Relaxed structures from a DFT study of the aqueous cleavage of the Zn-O bond of Zn(OH)(H2O)2-OZn(OH)(H2O)2 (a cluster model of an oxide of In, Ga, Zn or Sn, such as IGZO or ITO) by oxalic acid; 3 further explicit waters

They can include metastable forms and fragments. Learned potentials proposed many of the starting structures.

The reactants' complex (2 C, 18 H, 14 O and 2 Zn atoms, singlet), relaxed in B3LYP-D4 in a continuum of water:
36
pbc="F F F"
O 0.014 1.805 -2.5
Zn 1.05 1.401 -0.913
O 0.121 2.142 0.763
O 2.942 2.084 -0.73
O 1.03 -0.553 -0.724
Zn -0.662 -1.29 -1.302
O -1.115 -3.22 -1.106
O -0.698 -0.557 -3.194
O -2.244 -0.393 -0.408
O 1.887 -0.768 1.879
C 1.054 -0.471 2.792
O 1.315 0.055 3.893
C -0.415 -0.798 2.466
O -0.824 -1.956 2.711
O -1.105 0.136 1.948
O -2.504 1.961 -1.641
O -2.429 -3.426 1.133
O 3.917 0.929 1.404
H 0.408 2.446 -3.107
H 0.724 2.575 1.388
H -0.338 1.408 1.28
H 3.381 1.679 0.087
H 3.026 3.047 -0.645
H -1.633 -3.362 -0.244
H -1.57 -0.561 -3.62
H -0.424 0.425 -3.083
H -2.402 0.504 -0.825
H -1.972 -0.21 0.53
H 1.297 -0.773 0.199
H -0.355 -3.825 -1.079
H -2.609 2.703 -1.027
H -1.57 2.032 -1.988
H -1.936 -2.82 1.748
H -3.306 -3.025 1.027
H 3.221 0.259 1.646
H 4.724 0.417 1.239

The products' complex (2 C, 18 H, 14 O and 2 Zn atoms, singlet), relaxed in B3LYP-D4 in a continuum of water:
36
pbc="F F F"
O 0.164 1.934 0.277
Zn 1.596 0.583 -0.36
O 2.952 1.984 -0.948
O 2.123 -0.561 1.104
O 0.676 -0.279 -1.845
Zn -1.416 -1.402 1.188
O -0.036 -0.592 2.485
O -0.954 -1.89 -0.734
O -0.815 -3.342 1.758
O -3.329 -1.468 1.818
C -4.006 -0.394 1.645
O -5.188 -0.234 1.967
C -3.235 0.796 0.963
O -2.037 0.52 0.607
O -3.802 1.883 0.817
O 1.56 3.563 -2.519
O 1.697 -3.195 0.889
O -0.43 1.812 -3.064
H 0.053 2.662 -0.354
H 3.72 1.641 -1.432
H 2.489 2.635 -1.566
H 2.92 -0.265 1.566
H -0.263 0.327 2.696
H 0.874 -0.551 2.018
H -0.571 -2.777 -0.815
H -0.295 -1.254 -1.213
H -0.852 -3.485 2.716
H 0.154 -3.387 1.507
H 1.283 -0.77 -2.418
H -0.735 1.504 0.368
H 1.185 4.318 -2.042
H 0.786 2.981 -2.751
H 2.384 -3.672 1.379
H 1.934 -2.227 0.969
H -0.042 0.976 -2.669
H -0.543 1.626 -4.008

An intermediate (2 C, 18 H, 14 O and 2 Zn atoms, singlet), relaxed in B3LYP-D4 in a continuum of water:
36
pbc="F F F"
O 0.29 2.311 0.562
Zn 1.723 0.848 0.302
O 2.868 1.887 -1.032
O 2.359 -0.119 1.827
O 0.658 -0.463 -0.713
Zn -0.964 -1.185 0.32
O -0.107 -0.93 2.353
O -1.945 -1.471 -1.654
O -0.126 -3.136 0.336
O -2.785 -1.676 1.194
C -3.536 -0.69 1.487
O -4.66 -0.764 2.006
C -2.958 0.737 1.152
O -1.83 0.735 0.552
O -3.602 1.741 1.476
O 0.717 3.082 -2.1
O 2.402 -2.731 1.178
O -0.451 0.697 -2.803
H 0.276 2.836 -0.268
H 2.232 2.46 -1.541
H 3.532 2.481 -0.646
H 2.953 0.339 2.438
H -0.599 -0.243 2.827
H 0.839 -0.605 2.319
H -1.662 -0.721 -2.22
H -2.909 -1.39 -1.58
H -0.56 -3.731 0.967
H 0.818 -3.047 0.652
H 1.213 -1.208 -0.987
H -0.596 1.851 0.597
H 0.629 3.818 -2.723
H 0.234 2.312 -2.494
H 3.052 -2.879 0.475
H 2.489 -1.768 1.42
H 0.06 0.258 -2.058
H -0.053 0.363 -3.621

An intermediate (2 C, 18 H, 14 O and 2 Zn atoms, singlet), relaxed in B3LYP-D4 in a continuum of water:
36
pbc="F F F"
O 0.519 0.858 -2.322
Zn 1.507 0.77 -0.67
O 1.274 2.214 0.711
O 3.53 0.481 -0.928
O 1.018 -0.949 0.203
Zn -0.88 -1.53 0.019
O -1.472 -3.509 -0.215
O -0.628 -1.478 -2.106
O -2.422 -0.174 -0.104
O -1.714 1.162 2.167
C -0.768 0.492 2.674
O 0.401 0.902 2.888
C -1.083 -0.976 3.035
O -1.201 -1.795 2.062
O -1.206 -1.272 4.236
O -1.895 1.837 -1.781
O -1.195 3.252 0.533
O 3.197 -2.18 -0.866
H 1.046 1.114 -3.092
H 1.05 1.783 1.583
H 0.463 2.759 0.529
H 3.898 0.842 -1.751
H 3.641 -0.509 -0.976
H -1.384 -4.068 0.575
H -1.469 -1.496 -2.588
H -0.194 -0.595 -2.336
H -2.271 0.532 -0.8
H -2.404 0.321 0.749
H 1.249 -0.914 1.144
H -1.05 -3.998 -0.94
H -1.726 2.478 -1.058
H -0.983 1.549 -2.067
H -1.441 4.118 0.892
H -1.438 2.579 1.225
H 3.69 -2.673 -0.193
H 2.34 -1.929 -0.433
